Relaxed surfaces of Mo3Te4 (R-3)

Miller indices refer to the conventional cell with roughly a = 10.2 Å, c = 11.7 Å. A slab's termination, or an adsorbate's site, needn't be the most stable one. Unless it was free, the lattice is the bulk crystal's, which may come from another functional.

A (10-11) slab (6 Mo and 8 Te atoms), relaxed in RPBE:
14
Lattice="7.2918 0 0 -0.2685 7.2868 0 0 0 20.1434" pbc="T T F"
Te 1.062 5.972 7.361
Te 4.619 4.794 7.99
Mo 6.022 7.123 8.278
Te 0.292 2.301 8.356
Te 3.961 1.148 9.02
Mo 6.954 4.932 9.526
Mo 1.291 0.019 9.766
Mo 4.658 6.153 10.377
Mo 6.286 1.241 10.618
Te 1.988 5.024 11.123
Te 5.657 3.871 11.787
Mo 6.951 6.336 11.866
Te 1.33 1.378 12.153
Te 4.887 0.201 12.782

A (10-11) slab with H added as an adsorbate (1 H, 6 Mo and 8 Te atoms), relaxed in RPBE with the first 7 atoms held:
15
Lattice="7.2918 0 0 -0.2685 7.2868 0 0 0 20.1434" pbc="T T F"
Te 1.062 5.972 6.111
Te 4.619 4.794 6.74
Mo 6.022 7.123 7.028
Te 0.292 2.301 7.106
Te 3.961 1.148 7.77
Mo 6.954 4.932 8.276
Mo 1.291 0.019 8.516
Mo 4.695 6.112 9.141
Mo 6.317 1.227 9.379
Te 2.009 4.981 9.825
Te 5.665 3.887 10.573
Mo 7.035 6.275 10.617
Te 1.312 1.355 10.959
Te 4.856 0.235 11.488
H 6.088 6.698 12.243
